Relaxed surfaces of Ti9C2N4 (P-3c1)

Miller indices refer to the conventional cell with roughly a = 5.2 Å, c = 14.6 Å. A slab's termination, or an adsorbate's site, needn't be the most stable one. Unless it was free, the lattice is the bulk crystal's, which may come from another functional.

A (10-12) slab (8 C, 16 N and 36 Ti atoms), relaxed in r2SCAN:
60
Lattice="5.211 0 0 0 17.1017 0 0 0 21.03" pbc="T T F"
Ti 4.302 4.811 7.505
Ti 3.549 7.665 7.481
Ti 3.514 13.362 7.505
Ti 4.268 16.216 7.481
Ti 3.573 1.949 7.55
Ti 4.243 10.5 7.55
C 2.534 5.74 7.701
C 0.071 14.291 7.701
N 2.561 0.064 7.775
N 0.049 2.894 7.793
N 0.044 8.615 7.775
N 2.556 11.444 7.793
Ti 0.936 1.157 8.512
Ti 1.682 4.008 8.538
Ti 0.909 6.867 8.514
Ti 1.669 9.708 8.512
Ti 0.923 12.559 8.538
Ti 1.697 15.418 8.514
N 2.613 2.258 9.279
N 0.007 5.117 9.272
C 2.602 7.964 9.269
N 5.204 10.809 9.279
N 2.599 13.668 9.272
C 0.003 16.515 9.269
Ti 3.437 0.406 9.889
Ti 4.363 3.276 9.862
Ti 3.45 6.097 9.89
Ti 4.379 8.957 9.889
Ti 3.454 11.827 9.862
Ti 4.366 14.648 9.89
Ti 1.774 2.405 11.141
Ti 0.845 5.265 11.14
Ti 0.831 10.956 11.141
Ti 1.761 13.816 11.14
Ti 1.757 8.087 11.168
Ti 0.848 16.637 11.168
N 2.598 0.554 11.751
C 5.208 3.398 11.761
N 2.612 6.245 11.758
N 0.007 9.105 11.751
C 2.608 11.949 11.761
N 5.204 14.796 11.758
Ti 4.275 1.654 12.518
Ti 3.514 4.495 12.516
Ti 4.288 7.354 12.492
Ti 3.542 10.205 12.518
Ti 4.302 13.046 12.516
Ti 3.529 15.905 12.492
N 2.655 8.469 13.237
N 5.162 17.02 13.237
N 2.65 2.748 13.255
C 5.14 5.622 13.329
N 5.167 11.299 13.255
C 2.677 14.173 13.329
Ti 1.638 0.862 13.48
Ti 0.943 3.698 13.549
Ti 1.697 6.552 13.525
Ti 0.968 9.413 13.48
Ti 1.662 12.248 13.549
Ti 0.909 15.103 13.525

A (10-12) slab with O added as an adsorbate (8 C, 16 N, 1 O and 36 Ti atoms), relaxed in r2SCAN with the first 30 atoms held:
61
Lattice="5.211 0 0 0 17.1017 0 0 0 21.03" pbc="T T F"
Ti 3.549 7.665 6.231
Ti 4.268 16.216 6.231
Ti 3.573 1.949 6.3
Ti 4.302 4.811 6.255
Ti 4.243 10.5 6.3
Ti 3.514 13.362 6.255
N 2.561 0.064 6.525
N 0.049 2.894 6.543
C 2.534 5.74 6.451
N 0.044 8.615 6.525
N 2.556 11.444 6.543
C 0.071 14.291 6.451
Ti 0.936 1.157 7.262
Ti 1.682 4.008 7.288
Ti 0.909 6.867 7.264
Ti 1.669 9.708 7.262
Ti 0.923 12.559 7.288
Ti 1.697 15.418 7.264
N 2.613 2.258 8.029
N 0.007 5.117 8.022
C 2.602 7.964 8.019
N 5.204 10.809 8.029
N 2.599 13.668 8.022
C 0.003 16.515 8.019
Ti 3.437 0.406 8.639
Ti 4.363 3.276 8.612
Ti 3.45 6.097 8.64
Ti 4.379 8.957 8.639
Ti 3.454 11.827 8.612
Ti 4.366 14.648 8.64
Ti 1.768 2.4 9.889
Ti 0.84 5.259 9.889
Ti 1.739 8.071 9.923
Ti 0.828 10.939 9.897
Ti 1.774 13.834 9.886
Ti 0.84 16.645 9.915
N 2.596 0.555 10.497
C 5.206 3.396 10.512
N 2.605 6.203 10.489
N 0.01 9.101 10.537
C 2.616 11.946 10.503
N 0.007 14.804 10.516
Ti 4.286 7.33 11.203
Ti 4.312 13.076 11.245
Ti 3.524 15.917 11.232
Ti 4.268 1.656 11.266
Ti 3.506 4.492 11.27
Ti 3.561 10.236 11.383
N 2.648 8.374 11.867
N 5.208 11.366 11.929
N 2.64 2.742 12.007
N 5.149 17.033 11.985
C 5.12 5.612 12.08
C 2.657 14.184 12.064
Ti 1.633 0.861 12.229
Ti 0.934 3.697 12.303
Ti 1.689 6.55 12.272
Ti 1.072 9.487 12.262
Ti 1.729 12.231 12.32
Ti 0.911 15.137 12.296
O 2.458 10.682 13.064

A (11-23) slab (20 C, 40 N and 90 Ti atoms), relaxed in r2SCAN:
150
Lattice="9.0257 0 0 4.5128 16.4956 0 0 0 26.0775" pbc="T T F"
C 4.384 3.022 7.718
N 2.874 8.479 7.72
N 10.406 13.986 7.746
C 4.49 16.063 8.216
Ti 1.437 1.004 8.301
N 7.496 5.075 8.265
N 1.458 5.231 8.347
Ti 2.943 6.712 8.311
N 5.979 10.575 8.256
C 8.968 10.719 8.322
Ti 7.399 12.001 8.323
Ti 10.485 12.195 8.348
N 7.486 16.214 8.34
Ti 7.612 1.137 8.389
Ti 4.464 1.187 8.385
Ti 8.93 6.486 8.376
Ti 6.13 6.617 8.425
Ti 4.6 12.107 8.471
Ti 8.935 14.807 8.619
Ti 6.047 3.674 8.691
Ti 2.881 3.818 8.683
Ti 9.007 3.762 8.698
Ti 4.492 9.187 8.655
Ti 7.477 9.239 8.671
Ti 10.451 9.297 8.653
Ti 6.035 14.736 8.693
Ti 12.02 14.674 8.681
N 6.046 1.691 9.517
C 4.532 7.176 9.506
N 12.063 12.689 9.533
C 9.028 1.885 9.617
N 7.509 7.365 9.627
N 6 12.858 9.646
Ti 7.529 5.406 10.544
Ti 6.051 10.898 10.535
Ti 4.542 16.404 10.524
Ti 1.556 5.437 10.583
Ti 4.47 5.373 10.592
Ti 9.068 10.909 10.59
Ti 11.969 10.872 10.555
Ti 7.557 16.424 10.584
Ti 10.512 16.384 10.564
N 2.995 3.838 10.689
N 10.521 9.334 10.664
C 9.027 14.826 10.665
N 5.999 3.986 10.795
C 4.498 9.489 10.785
N 12.028 14.992 10.773
Ti 7.445 2.447 10.941
Ti 4.541 2.457 10.877
Ti 3.031 7.946 10.924
Ti 5.974 7.95 10.945
Ti 9.014 7.927 10.948
Ti 10.587 13.445 10.929
Ti 4.451 13.474 10.924
Ti 1.516 2.407 10.972
Ti 7.504 13.404 10.962
N 1.499 0.471 11.843
N 7.529 11.458 11.845
C 9.033 5.961 11.861
N 3.01 6.15 11.941
N 10.531 11.644 11.948
C 4.514 0.666 11.958
Ti 2.985 4.22 12.789
Ti 10.549 9.702 12.775
Ti 9.022 15.19 12.809
Ti 8.972 4.149 12.9
Ti 6.093 4.164 12.867
Ti 4.569 9.637 12.884
Ti 7.456 9.657 12.867
Ti 5.986 15.155 12.861
Ti 12.066 15.153 12.861
N 7.515 2.591 13.003
N 6.011 8.103 13.01
C 4.506 13.585 13.002
N 1.511 2.794 13.075
C 9.032 8.295 13.076
N 7.528 13.777 13.068
Ti 2.933 1.22 13.21
Ti 9.079 1.235 13.177
Ti 7.552 6.724 13.216
Ti 10.498 6.726 13.217
Ti 6.082 12.223 13.211
Ti 8.97 12.243 13.193
Ti 6.041 1.164 13.288
Ti 4.516 6.69 13.269
Ti 12.015 12.178 13.302
C 4.512 4.718 14.12
N 3.008 10.235 14.13
N 10.529 15.73 14.137
N 7.526 4.913 14.235
N 6.01 10.422 14.232
C 4.505 15.918 14.216
Ti 1.581 2.937 15.137
Ti 7.51 2.977 15.105
Ti 2.952 8.435 15.148
Ti 6.034 8.476 15.116
Ti 7.564 13.93 15.132
Ti 4.525 13.952 15.129
Ti 4.485 2.927 15.201
Ti 9.088 8.406 15.154
Ti 10.507 13.933 15.154
N 3.027 1.398 15.282
N 10.536 6.887 15.305
C 9.041 12.391 15.292
N 6.031 1.546 15.389
C 4.512 7.053 15.412
N 12.044 12.546 15.413
Ti 4.555 0.011 15.485
Ti 3.026 5.496 15.513
Ti 5.981 5.456 15.493
Ti 4.47 10.971 15.488
Ti 7.488 10.982 15.543
Ti 10.596 11.007 15.523
Ti 11.983 16.443 15.494
Ti 6.009 16.474 15.534
Ti 8.997 5.476 15.553
N 7.538 9.021 16.431
C 9.024 3.499 16.461
N 10.501 9.19 16.544
N 6.029 14.515 16.45
N 2.98 3.693 16.56
C 9.006 14.703 16.572
Ti 6.145 1.566 17.395
Ti 9.044 1.622 17.38
Ti 2.979 1.71 17.387
Ti 7.503 7.144 17.384
Ti 10.544 7.206 17.396
Ti 6.062 12.641 17.406
Ti 12.113 12.582 17.425
Ti 9.047 12.692 17.423
Ti 4.604 7.072 17.459
Ti 8.938 9.773 17.606
N 7.568 0.153 17.73
Ti 1.414 4.247 17.689
Ti 4.561 4.197 17.692
N 6.052 5.665 17.737
Ti 3.053 9.685 17.73
Ti 7.408 15.263 17.653
Ti 4.608 15.393 17.701
N 1.529 0.309 17.812
Ti 7.589 4.38 17.776
Ti 6.139 9.878 17.755
C 4.57 11.161 17.755
N 7.559 11.305 17.822
Ti 10.595 15.168 17.766
C 9.049 5.816 17.861
N 3.132 7.894 18.331
C 4.641 2.362 18.36
N 10.665 13.4 18.357

A (10-16) slab (20 C, 40 N and 90 Ti atoms), relaxed in r2SCAN:
150
Lattice="5.211 0 0 0 30.7273 0 0 0 25.156" pbc="T T F"
Ti 4.251 7.792 7.714
Ti 3.566 23.156 7.714
Ti 3.533 2.628 7.784
Ti 3.415 13.076 7.761
Ti 4.283 17.991 7.784
Ti 4.402 28.439 7.761
N 4.986 9.539 7.858
N 2.831 24.903 7.858
N 2.57 14.744 8.105
N 0.035 30.108 8.105
Ti 0.763 1.207 8.402
Ti 1.851 6.36 8.396
Ti 0.691 11.209 8.431
Ti 1.842 16.57 8.402
Ti 0.754 21.724 8.396
Ti 1.915 26.572 8.431
N 0.037 3.115 8.46
N 2.568 18.478 8.46
N 2.591 8.189 8.662
N 0.015 23.553 8.662
Ti 4.34 4.901 9.137
C 0.035 6.767 9.138
Ti 3.448 10.042 9.117
C 2.502 11.926 9.108
Ti 3.477 20.265 9.137
C 2.57 22.131 9.138
Ti 4.368 25.406 9.117
C 0.103 27.289 9.108
Ti 4.255 15.264 9.157
Ti 3.561 30.627 9.157
C 2.572 1.746 9.296
C 0.033 17.109 9.296
Ti 1.641 3.63 9.691
Ti 0.821 8.743 9.656
Ti 0.964 18.994 9.691
Ti 1.785 24.107 9.656
Ti 1.7 13.843 9.778
Ti 0.905 29.207 9.778
N 2.604 5.456 9.99
N 0.001 20.82 9.99
N 5.171 10.694 10.176
N 2.646 26.058 10.176
Ti 4.38 2.319 10.442
Ti 4.241 12.593 10.371
Ti 3.437 17.683 10.442
Ti 3.576 27.957 10.371
Ti 3.522 7.365 10.471
Ti 4.294 22.728 10.471
N 5.203 14.397 10.721
N 2.613 29.761 10.721
N 5.187 4.239 10.884
N 2.63 19.602 10.884
Ti 0.916 6.122 11.095
Ti 1.752 11.252 11.131
Ti 1.689 21.486 11.095
Ti 0.854 26.615 11.131
Ti 1.745 0.948 11.164
Ti 0.861 16.312 11.164
C 0.029 7.991 11.47
C 2.577 23.355 11.47
C 2.573 13.156 11.578
C 0.032 28.52 11.578
Ti 3.53 15.052 11.846
Ti 4.287 30.416 11.846
Ti 3.417 4.848 11.853
Ti 4.371 9.893 11.875
Ti 4.399 20.212 11.853
Ti 3.445 25.257 11.875
N 0.003 1.519 12.145
N 2.602 16.883 12.145
N 2.607 6.719 12.313
N 5.209 22.082 12.313
Ti 0.794 3.425 12.601
Ti 1.728 8.584 12.578
Ti 0.794 13.743 12.555
Ti 1.811 18.788 12.601
Ti 0.878 23.947 12.578
Ti 1.811 29.107 12.555
N 2.607 10.449 12.843
N 5.209 25.813 12.843
N 2.602 0.285 13.011
N 0.003 15.649 13.011
Ti 3.53 2.115 13.31
Ti 4.371 7.275 13.281
Ti 3.417 12.32 13.303
Ti 4.287 17.479 13.31
Ti 3.445 22.638 13.281
Ti 4.399 27.683 13.303
C 2.573 4.012 13.578
C 0.032 19.375 13.578
C 0.029 9.177 13.686
C 2.577 24.54 13.686
Ti 0.861 0.856 13.992
Ti 1.752 5.916 14.025
Ti 1.745 16.22 13.992
Ti 0.854 21.28 14.025
Ti 0.916 11.045 14.061
Ti 1.689 26.409 14.061
N 5.187 12.929 14.271
N 2.63 28.293 14.271
N 5.203 2.77 14.435
N 2.613 18.134 14.435
Ti 3.522 9.803 14.685
Ti 4.38 14.848 14.714
Ti 4.294 25.167 14.685
Ti 3.437 30.212 14.714
Ti 4.241 4.575 14.785
Ti 3.576 19.938 14.785
N 5.171 6.473 14.98
N 2.646 21.837 14.98
N 2.604 11.711 15.166
N 0.001 27.075 15.166
Ti 1.7 3.324 15.378
Ti 0.905 18.688 15.378
Ti 0.821 8.424 15.5
Ti 1.641 13.537 15.465
Ti 1.785 23.788 15.5
Ti 0.964 28.901 15.465
C 0.033 0.058 15.86
C 2.572 15.422 15.86
Ti 4.255 1.904 15.999
C 2.502 5.242 16.047
Ti 3.448 7.125 16.039
C 0.035 10.4 16.018
Ti 4.34 12.266 16.019
Ti 3.561 17.267 15.999
C 0.103 20.606 16.047
Ti 4.368 22.489 16.039
C 2.57 25.764 16.018
Ti 3.477 27.63 16.019
N 2.591 8.979 16.494
N 0.015 24.342 16.494
Ti 0.691 5.959 16.725
N 0.037 14.053 16.696
Ti 1.915 21.323 16.725
N 2.568 29.417 16.696
Ti 1.842 0.597 16.754
Ti 1.851 10.807 16.76
Ti 0.763 15.961 16.754
Ti 0.754 26.171 16.76
N 2.57 2.423 17.051
N 0.035 17.787 17.051
N 4.986 7.629 17.298
N 2.831 22.992 17.298
Ti 3.415 4.092 17.395
Ti 4.251 9.375 17.441
Ti 3.533 14.54 17.372
Ti 4.402 19.456 17.395
Ti 3.566 24.739 17.441
Ti 4.283 29.903 17.372

A (10-12) slab (12 C, 24 N and 54 Ti atoms), relaxed in r2SCAN:
90
Lattice="5.211 0 0 0 17.1017 0 0 0 24.8631" pbc="T T F"
Ti 4.296 4.818 7.496
Ti 3.541 7.678 7.481
Ti 3.52 13.369 7.496
Ti 4.276 16.229 7.481
Ti 3.584 1.959 7.55
Ti 4.232 10.51 7.55
C 2.535 5.745 7.713
C 0.071 14.296 7.713
N 2.57 0.071 7.784
N 0.055 2.898 7.805
N 0.035 8.622 7.784
N 2.55 11.449 7.805
Ti 0.945 1.163 8.507
Ti 1.677 4.015 8.54
Ti 0.902 6.877 8.513
Ti 1.66 9.714 8.507
Ti 0.928 12.566 8.54
Ti 1.703 15.428 8.513
N 2.596 2.266 9.288
N 0.014 5.123 9.272
C 2.576 7.977 9.279
N 0.01 10.817 9.288
N 2.591 13.674 9.272
C 0.03 16.528 9.279
Ti 3.451 0.41 9.878
Ti 4.349 3.285 9.862
Ti 3.466 6.113 9.874
Ti 4.366 8.961 9.878
Ti 3.468 11.836 9.862
Ti 4.351 14.664 9.874
Ti 1.806 2.412 11.192
Ti 0.852 5.269 11.171
Ti 1.766 8.091 11.208
Ti 0.799 10.963 11.192
Ti 1.754 13.82 11.171
Ti 0.839 16.642 11.208
N 2.588 0.521 11.74
C 0.029 3.364 11.74
N 2.607 6.224 11.738
N 0.018 9.072 11.74
C 2.576 11.915 11.74
N 5.21 14.775 11.738
Ti 4.282 1.637 12.449
Ti 3.526 4.49 12.432
Ti 4.282 7.344 12.414
Ti 3.535 10.188 12.449
Ti 4.29 13.041 12.432
Ti 3.535 15.895 12.414
N 2.607 2.757 13.125
C 0.029 5.616 13.123
N 2.588 8.459 13.123
N 5.21 11.307 13.125
C 2.576 14.167 13.123
N 0.018 17.01 13.123
Ti 1.766 0.89 13.655
Ti 0.852 3.711 13.692
Ti 1.806 6.568 13.671
Ti 0.839 9.441 13.655
Ti 1.754 12.262 13.692
Ti 0.799 15.119 13.671
Ti 4.366 0.019 14.985
Ti 3.466 2.867 14.989
Ti 4.349 5.695 15.002
Ti 3.451 8.57 14.985
Ti 4.351 11.418 14.989
Ti 3.468 14.246 15.002
C 2.576 1.004 15.584
N 0.014 3.858 15.591
N 2.596 6.714 15.575
C 0.03 9.555 15.584
N 2.591 12.409 15.591
N 0.01 15.265 15.575
Ti 0.902 2.104 16.35
Ti 1.677 4.966 16.323
Ti 1.703 10.655 16.35
Ti 0.928 13.516 16.323
Ti 0.945 7.818 16.357
Ti 1.66 16.369 16.357
N 0.035 0.359 17.079
C 2.535 3.236 17.15
N 0.055 6.082 17.058
N 2.57 8.91 17.079
C 0.071 11.786 17.15
N 2.55 14.633 17.058
Ti 3.584 7.022 17.313
Ti 4.232 15.572 17.313
Ti 3.541 1.303 17.383
Ti 4.296 4.162 17.367
Ti 4.276 9.853 17.383
Ti 3.52 12.713 17.367

A (01-16) slab (20 C, 40 N and 90 Ti atoms), relaxed in r2SCAN:
150
Lattice="5.211 0 0 0 30.7273 0 0 0 25.156" pbc="T T F"
Ti 4.422 2.401 7.709
Ti 3.394 17.765 7.709
Ti 3.462 7.627 7.758
Ti 4.267 12.638 7.76
Ti 4.354 22.99 7.758
Ti 3.549 28.002 7.76
N 2.721 5.88 7.891
N 5.096 21.244 7.891
N 5.141 0.689 8.062
N 2.676 16.052 8.062
Ti 1.917 4.088 8.445
Ti 0.791 9.25 8.43
Ti 1.926 14.231 8.428
Ti 0.688 19.452 8.445
Ti 1.814 24.614 8.43
Ti 0.679 29.595 8.428
N 2.676 2.186 8.457
N 5.141 17.55 8.457
N 2.6 12.291 8.617
N 0.005 27.654 8.617
Ti 3.442 0.278 9.112
C 0.068 3.556 9.113
Ti 3.451 10.437 9.125
C 0.023 13.764 9.105
Ti 4.374 15.642 9.112
C 2.538 18.919 9.113
Ti 4.365 25.801 9.125
C 2.582 29.128 9.105
Ti 4.284 5.369 9.161
Ti 3.532 20.733 9.161
C 2.534 8.551 9.283
C 0.071 23.914 9.283
Ti 0.992 1.617 9.693
Ti 1.751 6.621 9.701
Ti 0.863 11.841 9.712
Ti 1.613 16.98 9.693
Ti 0.855 21.985 9.701
Ti 1.742 27.205 9.712
N 5.207 9.96 10.026
N 2.61 25.323 10.026
N 2.64 4.719 10.218
N 5.177 20.083 10.218
Ti 3.565 2.833 10.4
Ti 4.379 8.014 10.436
Ti 4.251 18.197 10.4
Ti 3.438 23.378 10.436
Ti 3.543 13.133 10.454
Ti 4.273 28.496 10.454
N 0.003 6.156 10.747
N 2.602 21.52 10.747
N 2.629 0.948 10.872
N 5.188 16.312 10.872
Ti 0.837 4.23 11.131
Ti 0.886 14.392 11.073
Ti 1.768 19.594 11.131
Ti 1.719 29.756 11.073
Ti 1.672 9.316 11.154
Ti 0.934 24.679 11.154
C 0.058 2.301 11.459
C 2.548 17.665 11.459
C 0.015 12.514 11.569
C 2.59 27.877 11.569
Ti 4.359 10.576 11.823
Ti 3.458 25.94 11.823
Ti 4.373 0.416 11.885
Ti 3.539 5.479 11.902
Ti 3.443 15.78 11.885
Ti 4.277 20.843 11.902
N 2.596 13.912 12.122
N 0.009 29.276 12.122
N 0 8.685 12.305
N 2.606 24.049 12.305
Ti 1.75 1.717 12.578
Ti 0.813 6.79 12.575
Ti 1.792 12.007 12.581
Ti 0.855 17.08 12.578
Ti 1.792 22.154 12.575
Ti 0.813 27.371 12.581
N 2.606 10.112 12.851
N 0 25.476 12.851
N 0.009 4.885 13.034
N 2.596 20.249 13.034
Ti 4.373 3.017 13.271
Ti 3.458 8.221 13.333
Ti 4.277 13.318 13.254
Ti 3.443 18.381 13.271
Ti 4.359 23.585 13.333
Ti 3.539 28.682 13.254
C 2.59 6.284 13.587
C 0.015 21.647 13.587
C 0.058 1.133 13.697
C 2.548 16.496 13.697
Ti 0.934 9.482 14.002
Ti 1.768 14.567 14.025
Ti 1.672 24.845 14.002
Ti 0.837 29.931 14.025
Ti 1.719 4.405 14.083
Ti 0.886 19.769 14.083
N 2.629 2.486 14.284
N 5.188 17.849 14.284
N 2.602 12.641 14.409
N 0.003 28.005 14.409
Ti 4.273 5.665 14.702
Ti 3.438 10.783 14.72
Ti 3.543 21.028 14.702
Ti 4.379 26.147 14.72
Ti 3.565 0.6 14.756
Ti 4.251 15.964 14.756
N 5.177 14.078 14.938
N 2.64 29.441 14.938
N 2.61 8.838 15.13
N 5.207 24.201 15.13
Ti 1.742 6.956 15.444
Ti 0.863 22.32 15.444
Ti 0.992 1.817 15.463
Ti 0.855 12.176 15.455
Ti 1.613 17.181 15.463
Ti 1.751 27.54 15.455
C 0.071 10.246 15.873
C 2.534 25.61 15.873
Ti 3.442 3.155 16.044
Ti 4.365 8.36 16.031
Ti 3.532 13.428 15.995
C 2.538 15.242 16.043
Ti 4.374 18.519 16.044
Ti 3.451 23.724 16.031
Ti 4.284 28.792 15.995
C 0.068 30.605 16.043
C 2.582 5.033 16.051
C 0.023 20.397 16.051
N 0.005 6.506 16.539
N 2.6 21.87 16.539
N 2.676 1.247 16.698
Ti 0.679 4.566 16.727
Ti 1.814 9.547 16.726
Ti 0.688 14.709 16.711
N 5.141 16.611 16.698
Ti 1.926 19.93 16.727
Ti 0.791 24.911 16.726
Ti 1.917 30.073 16.711
N 5.141 2.745 17.094
N 2.676 18.109 17.094
N 5.096 12.917 17.265
N 2.721 28.281 17.265
Ti 4.422 1.032 17.447
Ti 3.549 6.159 17.396
Ti 4.354 11.17 17.398
Ti 3.394 16.396 17.447
Ti 4.267 21.522 17.396
Ti 3.462 26.534 17.398

A (11-24) slab (20 C, 40 N and 90 Ti atoms), relaxed in r2SCAN:
150
Lattice="9.0257 0 0 0 17.878 0 0 0 25.851" pbc="T T F"
C 8.903 3.781 7.689
C 4.522 0.245 7.76
N 7.566 0.384 7.93
Ti 5.993 1.694 8.04
Ti 3.129 1.789 8.121
Ti 0.01 1.88 8.106
Ti 3.07 16.68 8.248
Ti 6.076 16.819 8.207
Ti 9.006 16.904 8.173
N 7.393 9.317 8.369
N 2.983 5.811 8.453
N 5.972 5.961 8.562
Ti 1.549 4.346 8.707
Ti 4.501 4.436 8.725
Ti 7.402 4.512 8.71
Ti 4.414 7.199 8.739
Ti 7.433 7.476 8.727
Ti 1.615 7.334 8.807
N 2.959 14.738 8.759
N 6.074 14.958 8.865
N 1.467 11.344 9.158
N 1.563 2.266 9.301
C 4.462 11.52 9.277
Ti 2.889 12.853 9.349
C 4.538 2.454 9.411
Ti 9.014 9.888 9.37
Ti 2.974 9.995 9.393
Ti 5.952 10.061 9.369
Ti 5.94 13.044 9.471
Ti 0.075 12.802 9.614
C 0.017 7.775 9.945
Ti 4.578 0.405 10.133
N 3.003 7.963 10.061
Ti 1.552 15.291 10.142
C 9.007 16.703 10.124
Ti 1.478 0.375 10.155
Ti 7.549 0.421 10.192
Ti 4.466 15.317 10.155
Ti 7.506 15.277 10.233
N 3.019 16.862 10.246
Ti 0.023 2.889 10.726
N 7.507 4.288 10.703
N 7.524 13.254 10.742
Ti 2.948 2.869 10.802
N 1.486 4.412 10.826
Ti 8.986 5.829 10.789
Ti 3.009 5.866 10.75
Ti 6.069 5.89 10.799
Ti 6.032 2.833 10.851
N 1.504 13.371 10.898
Ti 4.52 8.335 11.447
N 6.02 9.781 11.363
N 6.017 0.808 11.513
Ti 1.47 8.358 11.455
Ti 7.549 8.357 11.46
C 9.021 9.915 11.51
Ti 1.553 11.339 11.463
Ti 4.563 11.338 11.529
Ti 7.463 11.325 11.488
C 0.015 0.986 11.623
C 4.519 6.257 12.113
N 7.522 6.433 12.226
Ti 6.078 13.809 12.238
Ti 2.964 13.762 12.331
Ti 8.96 13.82 12.257
C 4.51 15.176 12.256
N 7.523 15.352 12.346
Ti 3.047 16.75 12.29
Ti 5.983 16.754 12.311
Ti 9.014 16.808 12.254
Ti 7.5 4.406 12.833
Ti 4.566 1.402 12.921
Ti 7.452 1.392 12.94
N 2.997 2.761 12.866
Ti 1.574 4.335 12.911
Ti 4.46 4.325 12.93
N 3.032 11.737 12.866
Ti 1.526 1.321 13.018
N 6.028 2.967 12.985
N 5.994 11.868 12.985
Ti 3.043 6.851 13.54
N 1.502 8.253 13.505
Ti 6.061 9.843 13.52
Ti 0.011 6.797 13.597
Ti 5.979 6.855 13.561
C 4.516 8.429 13.595
Ti 0.066 9.785 13.594
Ti 2.947 9.797 13.613
N 1.504 17.173 13.625
C 4.507 17.348 13.738
C 9.011 4.741 14.228
N 3.008 4.92 14.338
Ti 4.463 12.267 14.322
C 0.005 13.69 14.341
Ti 1.563 12.28 14.363
Ti 7.472 12.266 14.388
Ti 1.476 15.248 14.39
Ti 7.556 15.247 14.396
Ti 4.506 15.27 14.404
N 3.006 13.824 14.488
N 7.539 1.315 15.025
Ti 2.993 2.894 15
Ti 6.077 2.858 15.049
N 7.522 10.235 14.952
N 1.519 1.44 15.148
Ti 9.002 2.838 15.125
N 1.502 10.352 15.109
Ti 2.956 17.715 15.052
Ti 6.017 17.739 15.101
Ti 0.04 17.776 15.062
N 6.007 6.743 15.605
Ti 1.519 8.328 15.618
Ti 1.476 5.306 15.659
Ti 4.448 5.322 15.718
Ti 7.548 5.353 15.696
C 0.019 6.902 15.727
Ti 4.56 8.288 15.696
Ti 7.473 8.314 15.708
N 6.022 15.642 15.79
C 9.008 15.83 15.906
Ti 8.95 10.803 16.237
C 4.487 3.274 16.44
Ti 3.085 10.561 16.38
N 7.462 3.462 16.55
Ti 6.137 10.753 16.502
Ti 3.073 13.544 16.482
Ti 6.052 13.611 16.458
Ti 0.011 13.717 16.481
C 4.563 12.085 16.574
N 7.559 12.261 16.693
N 2.952 8.647 16.986
Ti 7.41 16.271 17.044
Ti 1.624 1.215 17.141
Ti 4.524 1.291 17.125
Ti 7.477 1.381 17.144
N 6.066 8.868 17.092
Ti 1.593 16.129 17.124
Ti 4.611 16.406 17.112
N 3.053 17.644 17.289
N 6.042 17.795 17.398
N 1.633 14.288 17.482
Ti 2.949 6.786 17.644
Ti 5.955 6.925 17.603
Ti 9.016 3.848 17.745
Ti 5.896 3.938 17.73
Ti 0.02 6.701 17.678
Ti 3.033 4.033 17.811
N 1.459 5.343 17.921
C 4.503 5.482 18.091
C 0.122 1.947 18.162

A (10-10) slab (12 C, 24 N and 54 Ti atoms), relaxed in r2SCAN:
90
Lattice="5.211 0 0 0 14.5261 0 0 0 26.8783" pbc="T T F"
Ti 3.761 1.197 7.435
Ti 3.825 5.943 7.391
Ti 1.45 8.46 7.435
Ti 1.386 13.206 7.391
N 0.206 0.222 7.469
N 5.005 7.485 7.469
Ti 1.705 3.743 7.582
N 0.051 4.734 7.619
Ti 3.506 11.006 7.582
N 5.16 11.997 7.619
C 2.642 2.287 8.774
Ti 0.94 6.182 8.831
C 2.569 9.55 8.774
Ti 4.271 13.445 8.831
Ti 4.33 3.585 8.946
C 2.672 4.99 8.868
Ti 0.881 10.848 8.946
C 2.539 12.253 8.868
Ti 0.882 1.231 9.031
Ti 4.329 8.494 9.031
Ti 3.561 1.205 10.41
Ti 1.807 3.631 10.403
Ti 1.65 8.468 10.41
Ti 3.404 10.894 10.403
N 0.038 2.524 10.456
Ti 3.474 6.062 10.507
N 5.199 7.16 10.453
N 5.173 9.787 10.456
Ti 1.737 13.325 10.507
N 0.012 14.423 10.453
N 2.62 0.105 11.94
Ti 0.875 1.228 11.875
N 2.605 4.743 11.933
Ti 0.93 6.03 11.905
N 2.591 7.368 11.94
Ti 4.336 8.491 11.875
N 2.606 12.006 11.933
Ti 4.281 13.293 11.905
Ti 4.371 3.631 11.956
Ti 0.84 10.894 11.956
C 5.208 2.304 13.437
Ti 1.695 3.632 13.439
C 5.208 4.959 13.441
Ti 3.411 6.035 13.393
C 0.003 9.567 13.437
Ti 3.516 10.895 13.439
C 0.003 12.222 13.441
Ti 1.8 13.298 13.393
Ti 3.411 1.228 13.485
Ti 1.8 8.491 13.485
N 2.605 2.52 14.945
Ti 4.371 3.632 14.923
N 2.62 7.158 14.938
N 2.606 9.783 14.945
Ti 0.84 10.895 14.923
N 2.591 14.421 14.938
Ti 0.93 1.233 14.973
Ti 0.875 6.035 15.003
Ti 4.281 8.496 14.973
Ti 4.336 13.298 15.003
N 5.199 0.103 16.426
Ti 3.474 1.201 16.372
N 0.038 4.739 16.423
N 0.012 7.366 16.426
Ti 1.737 8.464 16.372
N 5.173 12.002 16.423
Ti 1.807 3.632 16.475
Ti 3.561 6.058 16.468
Ti 3.404 10.895 16.475
Ti 1.65 13.321 16.468
Ti 0.882 6.032 17.847
Ti 4.329 13.295 17.847
Ti 4.33 3.678 17.932
Ti 0.881 10.941 17.932
Ti 0.94 1.081 18.048
C 2.672 2.273 18.01
Ti 4.271 8.344 18.048
C 2.539 9.536 18.01
C 2.642 4.976 18.105
C 2.569 12.239 18.105
N 0.051 2.529 19.26
Ti 1.705 3.52 19.296
N 5.16 9.792 19.26
Ti 3.506 10.783 19.296
Ti 3.761 6.066 19.443
N 0.206 7.041 19.41
Ti 1.45 13.329 19.443
N 5.005 14.304 19.41
Ti 3.825 1.32 19.487
Ti 1.386 8.583 19.487
